Relaxed structures from a DFT study of an interstitial O2 molecule in amorphous Ga-Zn oxide (Ga:Zn = 1:5)

They can include metastable forms and reference structures, such as a clean host or a free molecule. Learned potentials proposed many of the starting structures, and made any amorphous part.

A periodic cell (Ga12O80Zn60, net moment 2 μB), relaxed in r2SCAN:
152
Lattice="12.3414 0 0 0 12.3414 0 0 0 12.3414" pbc="T T T"
Zn 3.513 7.568 0.007
Zn 3.166 10.238 0.299
Ga 0.258 11.691 0.275
Zn 6.334 2.631 0.362
Zn 2.867 2.8 0.537
O 0.912 3.824 0.484
Zn 6.398 10.946 0.586
O 4.844 3.783 0.745
O 4.508 11.571 0.706
Zn 11.906 8.304 0.792
O 8.105 2.208 0.884
Ga 1.549 5.49 0.982
Zn 8.657 8.227 0.972
O 9.61 12.028 1.092
Zn 9.226 3.808 1.313
O 6.861 9.113 1.313
O 0.047 0.731 1.446
O 0.172 6.608 1.397
O 0.036 10.188 1.403
Ga 6.224 7.369 1.53
O 2.855 8.722 1.457
O 7.845 6.53 1.657
O 10.238 8.647 1.939
Ga 8.335 0.726 1.992
Zn 0.286 2.75 2.035
Zn 10.463 10.587 2.087
Zn 4.517 5.002 2.217
O 6.986 11.868 2.195
O 2.419 2.375 2.297
O 10.965 3.749 2.418
O 2.598 5.323 2.491
Zn 1.518 9.785 2.59
Zn 11.521 5.603 2.713
Zn 4.359 11.768 2.688
Zn 1.625 0.704 2.829
O 5.006 6.93 2.816
Zn 11.096 0.619 3.087
O 8.239 3.938 3.179
Zn 3.862 8.511 3.203
Zn 6.998 10.11 3.172
O 2.399 11.43 3.252
Zn 8.235 5.877 3.408
O 5.026 10.063 3.508
O 4.703 1.033 3.649
O 9.184 1.234 3.58
O 0.194 1.618 3.832
Zn 3.717 2.651 3.773
Ga 10.009 8.204 3.773
Zn 9.807 3.086 3.938
O 4.992 4.161 3.877
O 10.099 6.338 3.896
O 10.475 11.319 3.899
O 8.325 8.89 4.022
O 2.205 8.972 4.243
Ga 2.22 5.255 4.32
Zn 6.765 3.623 4.391
O 0.444 5.846 4.421
Zn 5.186 6.095 4.707
O 11.43 8.707 4.781
Zn 6.042 0.616 4.851
Zn 0.769 7.781 4.873
O 7.055 5.843 4.975
O 2.342 3.538 5.056
O 7.052 11.307 5.114
Zn 8.936 12.194 5.096
Zn 0.436 2.817 5.24
Zn 2.355 10.881 5.177
O 3.392 6.288 5.276
O 10.861 3.369 5.51
Zn 11.028 5.406 5.511
Zn 5.143 10.322 5.46
Zn 11.315 10.525 5.455
O 6.485 2.283 5.735
Zn 8.04 9.654 5.767
O 5.22 8.508 6.094
O 0.682 11.062 6.291
O 3.846 11.519 6.277
Zn 3.405 7.923 6.393
O 9.648 10.612 6.54
Ga 7.696 6.437 6.581
O 1.49 7.968 6.704
O 8.762 0.961 6.784
O 9.359 5.714 6.761
Zn 10.31 2.17 6.973
O 0.923 2.268 7.042
Zn 2.74 3.213 6.976
O 7.987 8.215 7.088
Zn 0.593 0.356 7.345
O 12.013 5.351 7.331
Ga 7.219 1.86 7.356
Zn 0.646 9.51 7.545
Zn 1.343 6.302 7.607
O 6.302 5.989 7.754
Zn 9.647 8.961 7.798
Zn 4.25 0.207 7.873
Zn 5.833 8.049 7.904
O 5.88 10.52 7.877
O 7.066 10.835 7.926
O 11.124 0.658 8.044
O 2.56 4.848 8.115
Zn 0.123 3.572 8.214
Ga 10.342 5.244 8.189
Zn 9.49 11.913 8.205
O 3.551 2.047 8.282
Zn 4.335 5.62 8.337
O 6.035 0.913 8.418
O 3.896 7.501 8.352
O 11.43 8.644 8.396
O 10.482 3.447 8.512
O 7.773 3.102 8.599
Zn 6.884 4.671 9.104
O 1.534 9.865 9.205
O 1.225 0.453 9.281
O 9.379 10.212 9.333
Zn 2.63 8.307 9.549
O 1.195 6.862 9.599
Zn 2.105 2.155 9.68
Zn 4.926 2.452 9.663
Zn 9.26 2.481 9.729
O 10.452 6.224 9.738
O 6.334 8.573 9.698
O 4.985 4.44 9.807
Ga 11.838 7.492 9.787
O 3.978 11.654 9.795
Zn 11.735 0.918 9.89
O 8.831 0.57 9.952
O 0.771 3.605 10.037
Ga 2.14 11.358 9.998
Zn 6.944 0.315 10.113
Zn 1.943 5.128 10.14
Zn 5.085 10.016 10.292
Zn 11.009 10.04 10.31
Zn 7.955 9.519 10.358
O 7.611 5.437 10.685
Zn 6.675 7.119 10.875
O 6.719 10.914 11.037
O 10.728 2.109 11.072
O 3.609 9.042 11.092
O 5.889 1.571 11.172
O 3.232 2.064 11.215
Ga 9.254 6.058 11.201
O 11.451 11.692 11.164
O 11.599 8.504 11.275
O 8.601 7.846 11.427
Zn 4.258 0.452 11.561
Zn 11.701 3.7 11.585
Zn 4.705 5.004 11.605
Zn 9.758 0.445 11.691
O 1.909 11.493 11.842
O 2.739 5.789 11.871
O 10.112 4.823 12.226
O 5.356 6.795 12.299

A periodic cell (Ga12O80Zn60, net moment 2 μB), relaxed in HSE06:
152
Lattice="12.3414 0 0 0 12.3414 0 0 0 12.3414" pbc="T T T"
Zn 3.516 7.569 0.014
Zn 3.163 10.234 0.286
Ga 0.259 11.68 0.271
Zn 6.325 2.623 0.373
Zn 2.863 2.818 0.528
O 0.912 3.832 0.481
Zn 6.387 10.94 0.595
O 4.84 3.791 0.741
O 4.501 11.565 0.707
Zn 11.901 8.3 0.781
O 8.097 2.215 0.903
Ga 1.547 5.492 0.983
Zn 8.648 8.213 0.99
O 9.628 12.044 1.103
Zn 9.226 3.813 1.313
O 6.856 9.106 1.312
O 0.052 0.721 1.435
O 0.176 6.607 1.396
O 0.041 10.182 1.398
Ga 6.22 7.369 1.532
O 2.851 8.726 1.454
O 7.831 6.527 1.67
O 10.241 8.645 1.932
Ga 8.345 0.729 1.995
Zn 0.288 2.746 2.023
Zn 10.472 10.582 2.087
Zn 4.506 4.999 2.22
O 7.005 11.868 2.185
O 2.424 2.364 2.285
O 10.967 3.752 2.407
O 2.587 5.313 2.492
Zn 1.525 9.791 2.594
Zn 11.529 5.605 2.721
Zn 4.348 11.766 2.692
Zn 1.612 0.706 2.816
O 4.998 6.929 2.806
Zn 11.091 0.619 3.075
O 8.243 3.94 3.193
Zn 3.856 8.515 3.197
Zn 6.996 10.118 3.169
O 2.389 11.438 3.257
Zn 8.239 5.873 3.418
O 5.026 10.061 3.495
O 4.706 1.027 3.649
O 9.186 1.231 3.583
O 0.184 1.628 3.814
Zn 3.717 2.645 3.762
Ga 10.022 8.202 3.763
Zn 9.816 3.082 3.927
O 4.992 4.157 3.872
O 10.103 6.343 3.895
O 10.484 11.322 3.892
O 8.34 8.887 3.996
O 2.207 8.977 4.246
Ga 2.219 5.247 4.321
Zn 6.763 3.632 4.406
O 0.45 5.843 4.425
Zn 5.182 6.091 4.691
O 11.435 8.705 4.771
Zn 6.043 0.618 4.852
Zn 0.777 7.782 4.88
O 7.051 5.844 4.981
O 2.34 3.533 5.051
O 7.054 11.3 5.11
Zn 8.934 12.187 5.101
Zn 0.434 2.807 5.235
Zn 2.349 10.894 5.182
O 3.39 6.279 5.27
Zn 5.13 10.311 5.442
Zn 11.314 10.521 5.443
O 10.86 3.369 5.509
Zn 11.026 5.402 5.515
O 6.497 2.277 5.741
Zn 8.053 9.631 5.739
O 5.219 8.521 6.115
O 0.674 11.063 6.297
O 3.853 11.519 6.278
Zn 3.414 7.904 6.402
O 9.643 10.613 6.529
Ga 7.699 6.433 6.582
O 1.495 7.963 6.709
O 8.759 0.963 6.791
O 9.353 5.703 6.767
Zn 10.297 2.181 6.977
O 0.913 2.27 7.041
Zn 2.726 3.214 6.975
O 8.004 8.206 7.073
O 12.008 5.358 7.336
Zn 0.582 0.358 7.354
Ga 7.217 1.859 7.365
Zn 0.659 9.506 7.546
Zn 1.341 6.3 7.614
O 6.309 5.978 7.749
Zn 9.649 8.979 7.795
Zn 4.236 0.226 7.869
Zn 5.829 8.015 7.909
O 5.924 10.578 7.898
O 7.088 10.843 7.92
O 11.12 0.669 8.051
O 2.556 4.844 8.116
Zn 0.118 3.58 8.213
Ga 10.341 5.245 8.187
Zn 9.497 11.921 8.209
O 3.546 2.052 8.281
Zn 4.334 5.605 8.342
O 6.036 0.915 8.423
O 3.893 7.481 8.363
O 11.431 8.659 8.405
O 10.48 3.455 8.515
O 7.774 3.099 8.6
Zn 6.884 4.667 9.108
O 1.547 9.866 9.201
O 1.225 0.444 9.283
O 9.376 10.217 9.335
Zn 2.628 8.303 9.548
O 1.185 6.861 9.602
Zn 2.103 2.147 9.68
Zn 4.91 2.45 9.676
Zn 9.265 2.476 9.729
O 10.446 6.233 9.728
O 6.342 8.587 9.689
O 4.988 4.437 9.814
Ga 11.833 7.494 9.78
O 3.975 11.647 9.794
Zn 11.736 0.909 9.895
O 8.829 0.572 9.967
O 0.772 3.602 10.032
Ga 2.143 11.354 9.996
Zn 6.943 0.334 10.134
Zn 1.931 5.131 10.141
Zn 5.089 10.012 10.314
Zn 11.017 10.035 10.298
Zn 7.96 9.525 10.376
O 7.613 5.459 10.67
Zn 6.683 7.139 10.879
O 6.72 10.919 11.046
O 10.736 2.108 11.073
O 3.61 9.032 11.091
O 5.876 1.57 11.187
O 3.224 2.054 11.216
Ga 9.253 6.066 11.19
O 11.453 11.684 11.165
O 11.596 8.498 11.266
O 8.607 7.849 11.438
Zn 4.25 0.442 11.556
Zn 11.697 3.704 11.58
Zn 4.709 5.017 11.608
Zn 9.777 0.45 11.698
O 1.903 11.482 11.834
O 2.735 5.793 11.876
O 10.102 4.828 12.211
O 5.361 6.804 12.297

A periodic cell (Ga12O80Zn60, charge -1, net moment 1 μB), relaxed in r2SCAN:
152
Lattice="12.3414 0 0 0 12.3414 0 0 0 12.3414" pbc="T T T"
Zn 6.346 2.537 0.333
Zn 3.175 10.26 0.328
Ga 0.246 11.694 0.292
O 0.931 3.846 0.482
Zn 2.908 2.832 0.553
O 4.826 3.837 0.65
Zn 6.364 10.909 0.613
O 8.238 2.164 0.72
Zn 11.854 8.318 0.781
O 4.492 11.614 0.807
Ga 1.547 5.517 0.99
Zn 8.598 8.221 0.97
O 9.798 12.229 1.232
Zn 9.252 3.796 1.27
O 6.792 9.051 1.314
O 0.15 0.767 1.421
O 0.171 6.643 1.404
O 12.34 10.179 1.403
Ga 6.188 7.305 1.496
O 2.863 8.727 1.461
O 7.824 6.49 1.618
O 10.181 8.66 1.936
Zn 0.321 2.753 2.03
Ga 8.314 0.804 2.058
O 5.624 1.805 2.107
Zn 10.396 10.595 2.092
O 7.255 11.651 2.119
Zn 4.486 4.907 2.218
O 2.477 2.36 2.312
O 10.991 3.766 2.386
O 2.577 5.305 2.508
Zn 1.468 9.715 2.597
Zn 11.526 5.615 2.711
O 4.977 6.87 2.787
Zn 4.231 11.756 2.796
Zn 1.637 0.708 2.861
Zn 11.083 0.617 2.997
O 6.618 1.655 2.978
O 8.277 3.942 3.148
Zn 3.876 8.49 3.208
Zn 6.976 10.039 3.183
O 2.269 11.364 3.275
Zn 8.232 5.872 3.382
O 5.008 10.066 3.531
O 9.232 1.269 3.634
O 0.172 1.633 3.815
Zn 3.73 2.566 3.849
Ga 9.986 8.211 3.784
Zn 9.859 3.104 3.921
O 4.987 4.099 3.885
O 10.096 6.343 3.882
O 10.471 11.324 3.902
O 8.296 8.852 4.069
O 4.222 0.745 4.203
O 2.212 8.913 4.237
Zn 6.796 3.545 4.348
Ga 2.219 5.241 4.344
O 0.44 5.841 4.429
Zn 5.182 6.03 4.688
O 11.42 8.708 4.775
Zn 5.965 0.661 4.894
O 7.057 5.843 4.946
Zn 0.756 7.774 4.882
O 2.332 3.535 5.1
O 7.017 11.34 5.133
Zn 8.931 12.202 5.076
Zn 2.354 10.88 5.202
Zn 0.453 2.782 5.259
O 3.406 6.269 5.295
O 10.886 3.388 5.518
Zn 11.03 5.412 5.508
Zn 5.146 10.367 5.502
Zn 11.287 10.533 5.451
O 6.433 2.317 5.799
Zn 7.963 9.694 5.79
O 5.25 8.523 6.064
O 0.643 11.065 6.296
Zn 3.417 7.965 6.355
Ga 7.679 6.464 6.548
O 9.604 10.623 6.539
O 3.741 11.214 6.521
O 9.354 5.756 6.746
O 1.498 7.963 6.703
O 8.775 0.977 6.763
Zn 10.282 2.192 6.956
Zn 2.762 3.184 7.019
O 0.933 2.259 7.087
O 7.966 8.236 7.092
O 12.009 5.345 7.342
Zn 0.556 0.342 7.364
Ga 7.166 1.728 7.362
Zn 0.647 9.512 7.532
Zn 1.347 6.295 7.6
O 6.299 5.989 7.724
Zn 9.64 8.974 7.772
Zn 4.286 0.113 7.908
Zn 5.843 8.12 7.852
O 11.092 0.684 8.057
O 2.575 4.85 8.114
O 6.206 0.398 8.204
Zn 0.055 3.557 8.221
Ga 10.33 5.296 8.184
Zn 9.438 11.933 8.195
O 3.634 2.006 8.311
Zn 4.339 5.665 8.27
O 3.904 7.541 8.33
O 11.418 8.62 8.325
O 10.382 3.487 8.496
O 7.582 2.938 8.697
Zn 6.861 4.635 9.04
O 1.49 9.849 9.222
O 1.193 0.43 9.299
O 9.348 10.226 9.305
Zn 2.637 8.322 9.527
O 1.191 6.879 9.59
O 6.325 8.661 9.623
Zn 2.071 2.122 9.666
Zn 9.208 2.473 9.722
O 10.468 6.264 9.732
Zn 4.77 2.571 9.821
O 4.954 4.518 9.79
Ga 11.844 7.548 9.759
O 3.954 11.652 9.835
Zn 11.68 0.894 9.911
Zn 6.927 0.278 10.041
O 8.831 0.565 10.016
O 0.774 3.611 10.017
Ga 2.116 11.334 10.011
Zn 1.94 5.143 10.126
Zn 5.068 10.039 10.265
Zn 7.928 9.577 10.357
Zn 10.909 10.092 10.383
O 7.632 5.504 10.553
Zn 6.675 7.17 10.781
O 10.732 2.174 11.044
O 5.855 1.551 11.083
O 3.591 9.078 11.088
O 6.681 10.921 11.068
O 3.204 2.057 11.217
Ga 9.249 6.096 11.171
O 11.404 11.725 11.211
O 11.562 8.537 11.259
O 8.578 7.882 11.411
Zn 4.25 0.433 11.587
Zn 11.714 3.737 11.583
Zn 4.698 5.096 11.578
Zn 9.704 0.632 11.811
O 2.708 5.836 11.866
O 1.897 11.474 11.852
O 10.115 4.873 12.206
O 5.358 6.856 12.213
Zn 3.495 7.6 12.331

A periodic cell (Ga12O80Zn60, charge -1, net moment 1 μB), relaxed in HSE06:
152
Lattice="12.3414 0 0 0 12.3414 0 0 0 12.3414" pbc="T T T"
Zn 6.354 2.542 0.323
Zn 3.176 10.261 0.313
Ga 0.242 11.685 0.29
O 0.931 3.855 0.477
Zn 2.91 2.846 0.551
O 4.825 3.841 0.649
Zn 6.356 10.9 0.617
O 8.24 2.17 0.728
Zn 11.845 8.315 0.775
O 4.49 11.61 0.806
Ga 1.544 5.52 0.991
Zn 8.59 8.21 0.981
O 9.817 12.232 1.226
Zn 9.254 3.802 1.275
O 6.787 9.044 1.318
O 0.155 0.758 1.414
O 0.175 6.644 1.405
O 0 10.174 1.4
Ga 6.185 7.306 1.504
O 2.866 8.738 1.461
O 7.812 6.491 1.634
O 10.177 8.661 1.934
Ga 8.333 0.8 2.045
Zn 0.326 2.749 2.019
O 5.648 1.804 2.11
Zn 10.402 10.594 2.095
O 7.29 11.643 2.094
Zn 4.477 4.903 2.222
O 2.477 2.356 2.305
O 10.998 3.771 2.38
O 2.567 5.298 2.508
Zn 1.476 9.723 2.596
Zn 11.532 5.62 2.72
O 4.969 6.871 2.782
Zn 4.221 11.744 2.806
Zn 1.628 0.711 2.855
Zn 11.084 0.617 2.991
O 6.614 1.631 2.961
O 8.28 3.945 3.163
Zn 3.873 8.5 3.207
Zn 6.978 10.053 3.182
O 2.263 11.371 3.279
Zn 8.24 5.869 3.393
O 5.013 10.066 3.534
O 9.235 1.266 3.622
O 0.167 1.64 3.805
Zn 3.718 2.567 3.849
Ga 9.991 8.215 3.779
Zn 9.867 3.098 3.91
O 4.985 4.099 3.884
O 10.1 6.353 3.885
O 10.474 11.328 3.9
O 8.306 8.859 4.061
O 4.226 0.751 4.196
O 2.211 8.918 4.24
Ga 2.218 5.24 4.343
Zn 6.797 3.58 4.378
O 0.445 5.843 4.434
Zn 5.178 6.032 4.672
O 11.422 8.71 4.767
Zn 5.967 0.678 4.888
Zn 0.759 7.778 4.889
O 7.054 5.841 4.955
O 2.327 3.539 5.099
O 7.015 11.341 5.13
Zn 8.924 12.203 5.069
Zn 2.342 10.882 5.208
Zn 0.45 2.781 5.255
O 3.403 6.266 5.289
Zn 11.281 10.53 5.445
O 10.884 3.389 5.515
Zn 11.027 5.41 5.512
Zn 5.146 10.367 5.506
O 6.446 2.321 5.803
Zn 7.969 9.686 5.782
O 5.249 8.531 6.077
O 0.632 11.063 6.304
Zn 3.422 7.95 6.363
O 9.599 10.622 6.535
O 3.742 11.231 6.509
Ga 7.681 6.459 6.552
O 1.498 7.96 6.709
O 8.774 0.981 6.758
O 9.348 5.748 6.755
Zn 10.276 2.197 6.958
Zn 2.749 3.182 7.023
O 0.924 2.26 7.083
O 7.973 8.226 7.084
O 12.004 5.35 7.346
Zn 0.548 0.343 7.373
Ga 7.171 1.73 7.363
Zn 0.653 9.507 7.538
Zn 1.346 6.293 7.606
O 6.302 5.982 7.723
Zn 9.635 8.99 7.776
Zn 4.291 0.115 7.91
Zn 5.846 8.1 7.856
O 11.087 0.685 8.058
O 2.576 4.848 8.116
O 6.211 0.404 8.202
Zn 0.056 3.563 8.221
Ga 10.33 5.291 8.182
Zn 9.434 11.936 8.189
O 3.629 2.006 8.313
Zn 4.34 5.66 8.28
O 3.901 7.533 8.335
O 11.414 8.64 8.349
O 10.387 3.488 8.496
O 7.589 2.943 8.688
Zn 6.857 4.632 9.05
O 1.5 9.852 9.221
O 1.192 0.424 9.302
O 9.342 10.23 9.309
Zn 2.632 8.319 9.529
O 1.181 6.877 9.591
O 6.327 8.655 9.624
Zn 2.072 2.111 9.673
Zn 9.211 2.468 9.718
O 10.462 6.263 9.723
Zn 4.755 2.572 9.83
O 4.953 4.518 9.8
Ga 11.838 7.542 9.758
O 3.95 11.645 9.835
Zn 11.676 0.88 9.909
Zn 6.925 0.28 10.043
O 8.829 0.567 10.017
O 0.779 3.607 10.014
Ga 2.116 11.333 10.013
Zn 1.931 5.145 10.127
Zn 5.07 10.033 10.266
Zn 7.922 9.579 10.355
Zn 10.924 10.082 10.361
O 7.635 5.509 10.551
Zn 6.684 7.175 10.797
O 10.739 2.17 11.039
O 5.852 1.552 11.084
O 3.594 9.07 11.086
O 6.676 10.92 11.067
O 3.204 2.048 11.223
Ga 9.249 6.097 11.163
O 11.409 11.712 11.206
O 11.556 8.525 11.253
O 8.581 7.878 11.419
Zn 4.254 0.426 11.581
Zn 11.711 3.736 11.579
Zn 4.695 5.106 11.587
Zn 9.722 0.628 11.803
O 1.888 11.464 11.847
O 2.704 5.843 11.871
O 10.11 4.877 12.197
O 5.36 6.859 12.222
Zn 3.5 7.605 12.339

A periodic cell (Ga12O80Zn60, charge -2), relaxed in r2SCAN:
152
Lattice="12.3414 0 0 0 12.3414 0 0 0 12.3414" pbc="T T T"
Zn 3.142 10.166 0.279
Ga 0.318 11.626 0.343
O 0.917 3.861 0.525
Zn 6.191 2.458 0.568
Zn 2.792 2.807 0.585
Zn 6.432 10.715 0.636
O 4.734 3.743 0.746
O 4.588 11.46 0.725
O 8.099 2.228 0.805
Zn 11.95 8.462 0.861
Ga 1.53 5.559 0.968
Zn 8.686 8.108 0.96
O 9.835 0.137 1.344
Zn 9.15 3.873 1.292
O 0.114 6.656 1.318
O 6.853 8.908 1.337
O 0.249 0.765 1.378
O 3.027 8.662 1.441
Ga 6.277 7.155 1.474
O 0.349 10.151 1.466
O 7.936 6.374 1.592
O 10.18 8.851 1.893
Zn 0.251 2.731 2.047
O 7.619 11.386 2.047
Ga 8.14 0.862 2.113
Zn 9.604 10.713 2.204
Zn 4.43 4.859 2.287
O 2.389 2.358 2.361
O 10.937 3.757 2.398
O 2.55 5.387 2.493
O 6.231 1.584 2.568
Zn 11.487 5.619 2.637
Zn 4.371 11.549 2.679
O 5.088 6.714 2.777
Zn 1.699 9.773 2.759
Zn 1.574 0.66 2.862
Zn 10.982 0.6 2.953
O 8.187 3.949 3.153
Zn 3.981 8.306 3.181
O 5.111 0.919 3.307
Zn 7.006 9.912 3.277
O 2.524 11.492 3.434
Zn 8.203 5.87 3.464
O 5.066 9.935 3.505
O 8.982 1.343 3.695
Ga 10.08 8.239 3.72
O 0.062 1.546 3.826
O 10.096 6.375 3.82
Zn 9.778 3.112 3.928
O 4.947 3.968 3.925
O 10.288 11.385 3.932
Zn 3.409 2.726 3.96
Zn 6.697 3.06 4.037
O 8.38 8.761 4.073
O 2.339 8.667 4.159
Ga 2.117 5.426 4.317
O 0.342 5.979 4.352
O 11.458 8.831 4.729
Zn 5.219 5.821 4.755
Zn 0.739 7.865 4.853
O 7.061 6.032 4.978
O 2.033 3.778 5.085
O 7.138 11.103 5.099
Zn 8.73 12.26 5.057
Zn 0.35 2.802 5.214
O 3.455 6.237 5.28
Zn 5.028 0.862 5.392
O 3.143 1.425 5.401
Zn 11.297 10.657 5.404
Zn 2.474 11.846 5.415
O 10.81 3.417 5.512
Zn 11.039 5.445 5.477
Zn 5.352 10.308 5.475
O 6.364 2.156 5.774
Zn 8.158 9.625 5.822
O 5.212 8.553 6.142
Zn 3.39 7.987 6.219
O 0.733 11.193 6.261
O 4.216 11.598 6.361
Ga 7.705 6.496 6.595
O 9.751 10.574 6.638
O 9.392 5.791 6.747
O 1.491 7.957 6.676
O 8.818 0.956 6.767
Zn 2.742 2.875 6.847
Zn 10.294 2.222 6.998
O 0.823 2.261 7.069
O 8.022 8.237 7.188
Ga 7.201 1.679 7.335
O 12.047 5.384 7.31
Zn 0.471 0.381 7.421
Zn 0.694 9.555 7.453
Zn 1.444 6.266 7.563
O 6.301 5.952 7.731
Zn 9.717 8.959 7.843
Zn 5.781 8.053 7.887
Zn 4.43 0.161 8.098
O 2.562 4.725 8.088
O 11.053 0.71 8.168
Zn 0.143 3.634 8.219
Ga 10.384 5.326 8.173
Zn 4.323 5.542 8.231
Zn 9.455 11.904 8.205
O 6.338 0.389 8.323
O 3.876 7.415 8.273
O 3.651 1.983 8.41
O 11.51 8.718 8.408
O 10.437 3.526 8.522
O 7.656 2.929 8.621
Zn 6.875 4.58 9.016
O 1.685 9.889 9.06
O 1.197 0.441 9.325
O 9.354 10.235 9.358
Zn 2.695 8.294 9.47
O 1.245 6.875 9.571
O 6.319 8.596 9.644
Zn 2.079 2.148 9.692
Zn 9.259 2.469 9.709
O 10.547 6.295 9.727
O 4.986 4.476 9.827
Ga 11.926 7.58 9.795
Zn 4.773 2.543 9.928
O 4.008 11.625 9.857
Zn 11.705 0.879 10.003
Ga 2.154 11.345 9.982
O 8.87 0.591 10.118
O 0.789 3.627 10.05
Zn 1.996 5.135 10.088
Zn 6.985 0.294 10.183
Zn 7.937 9.505 10.341
Zn 5.111 10.009 10.311
Zn 10.906 10.09 10.431
O 7.72 5.463 10.479
Zn 6.707 7.077 10.743
O 3.626 9.005 11.047
O 10.764 2.193 11.084
Ga 9.309 6.075 11.137
O 6.734 10.866 11.089
O 5.837 1.518 11.213
O 3.174 2.006 11.279
O 11.65 8.571 11.298
O 11.427 11.698 11.303
O 8.614 7.838 11.394
Zn 4.229 0.385 11.63
Zn 11.728 3.763 11.601
Zn 4.684 4.984 11.633
O 1.963 11.463 11.817
Zn 9.749 0.685 11.88
O 2.735 5.796 11.858
O 10.121 4.86 12.215
O 5.429 6.731 12.197
Zn 3.594 7.538 12.31

A periodic cell (Ga12O80Zn60, charge -2), relaxed in HSE06:
152
Lattice="12.3414 0 0 0 12.3414 0 0 0 12.3414" pbc="T T T"
Zn 3.149 10.164 0.26
Ga 0.32 11.613 0.338
O 0.917 3.865 0.523
Zn 6.186 2.452 0.575
Zn 2.792 2.824 0.575
Zn 6.43 10.712 0.639
O 4.734 3.749 0.741
O 4.586 11.457 0.724
O 8.09 2.235 0.823
Zn 11.942 8.457 0.852
Ga 1.528 5.558 0.97
Zn 8.678 8.101 0.972
O 9.827 0.13 1.339
Zn 9.153 3.874 1.292
O 0.12 6.653 1.322
O 6.849 8.907 1.341
O 0.24 0.746 1.374
O 3.037 8.675 1.439
Ga 6.276 7.159 1.483
O 0.361 10.139 1.452
O 7.925 6.377 1.606
O 10.179 8.851 1.89
Zn 0.252 2.723 2.035
O 7.618 11.391 2.044
Ga 8.146 0.863 2.112
Zn 9.597 10.714 2.216
O 2.398 2.345 2.345
Zn 4.423 4.86 2.286
O 10.939 3.761 2.389
O 2.54 5.374 2.495
O 6.226 1.569 2.591
Zn 11.493 5.622 2.648
Zn 4.37 11.549 2.677
O 5.079 6.715 2.77
Zn 1.709 9.774 2.753
Zn 10.983 0.591 2.943
Zn 1.569 0.662 2.852
O 8.193 3.951 3.169
Zn 3.982 8.318 3.18
O 5.141 0.912 3.299
Zn 7.005 9.928 3.285
O 2.521 11.497 3.427
Zn 8.211 5.868 3.475
O 5.068 9.942 3.514
O 8.989 1.339 3.688
Ga 10.089 8.242 3.713
O 0.058 1.56 3.806
O 10.101 6.383 3.824
Zn 9.789 3.107 3.919
O 4.944 3.966 3.918
O 10.294 11.389 3.932
Zn 3.389 2.736 3.954
Zn 6.696 3.063 4.04
O 8.397 8.776 4.056
O 2.335 8.658 4.153
Ga 2.116 5.427 4.317
O 0.346 5.979 4.36
Zn 5.219 5.815 4.741
O 11.46 8.832 4.722
Zn 0.74 7.866 4.861
O 7.057 6.057 4.979
O 2.027 3.783 5.079
O 7.147 11.092 5.104
Zn 8.729 12.261 5.056
Zn 0.349 2.796 5.212
O 3.454 6.231 5.276
Zn 5.023 0.882 5.381
O 3.138 1.431 5.391
Zn 11.299 10.653 5.4
Zn 2.481 11.847 5.407
O 10.812 3.417 5.511
Zn 11.037 5.441 5.484
Zn 5.356 10.316 5.486
O 6.364 2.165 5.783
Zn 8.174 9.612 5.813
Zn 3.392 7.97 6.224
O 5.2 8.574 6.168
O 0.735 11.2 6.267
O 4.223 11.62 6.353
Ga 7.708 6.492 6.596
O 9.754 10.575 6.635
O 1.489 7.957 6.683
O 8.813 0.964 6.765
Zn 2.734 2.863 6.843
O 9.382 5.769 6.753
Zn 10.286 2.229 7.001
O 0.815 2.262 7.068
O 8.04 8.226 7.178
Ga 7.203 1.687 7.338
O 12.039 5.392 7.318
Zn 0.463 0.384 7.431
Zn 0.706 9.556 7.461
Zn 1.44 6.267 7.573
O 6.303 5.945 7.724
Zn 9.719 8.976 7.847
Zn 5.774 8.027 7.892
Zn 4.439 0.163 8.1
O 2.554 4.723 8.096
O 11.046 0.71 8.169
Zn 0.147 3.643 8.217
Ga 10.38 5.318 8.172
Zn 4.317 5.532 8.241
Zn 9.45 11.907 8.198
O 6.342 0.402 8.327
O 3.868 7.4 8.281
O 3.651 1.982 8.411
O 11.512 8.744 8.434
O 10.442 3.525 8.526
O 7.662 2.937 8.615
Zn 6.874 4.584 9.022
O 1.7 9.894 9.061
O 1.196 0.437 9.327
O 9.35 10.24 9.361
Zn 2.688 8.29 9.473
O 1.233 6.875 9.578
O 6.323 8.593 9.64
Zn 2.08 2.141 9.691
Zn 9.26 2.464 9.711
O 10.534 6.301 9.714
O 4.988 4.473 9.835
Ga 11.917 7.575 9.793
Zn 4.763 2.543 9.938
O 4.006 11.619 9.853
Zn 11.7 0.869 10.001
O 0.79 3.622 10.049
Ga 2.156 11.348 9.98
O 8.867 0.594 10.124
Zn 1.982 5.138 10.092
Zn 6.984 0.295 10.188
Zn 7.934 9.507 10.338
Zn 5.114 10.003 10.306
Zn 10.924 10.083 10.407
O 7.721 5.473 10.475
Zn 6.716 7.088 10.761
O 3.633 8.995 11.043
O 10.769 2.187 11.084
Ga 9.306 6.08 11.129
O 6.731 10.863 11.091
O 5.833 1.515 11.221
O 3.174 2 11.278
O 11.638 8.557 11.293
O 11.433 11.686 11.298
O 8.615 7.837 11.403
Zn 4.231 0.377 11.62
Zn 11.723 3.762 11.594
Zn 4.688 4.997 11.637
O 1.959 11.457 11.809
Zn 9.767 0.675 11.875
O 2.732 5.8 11.865
O 10.114 4.865 12.202
O 5.433 6.736 12.207
Zn 3.599 7.541 12.317
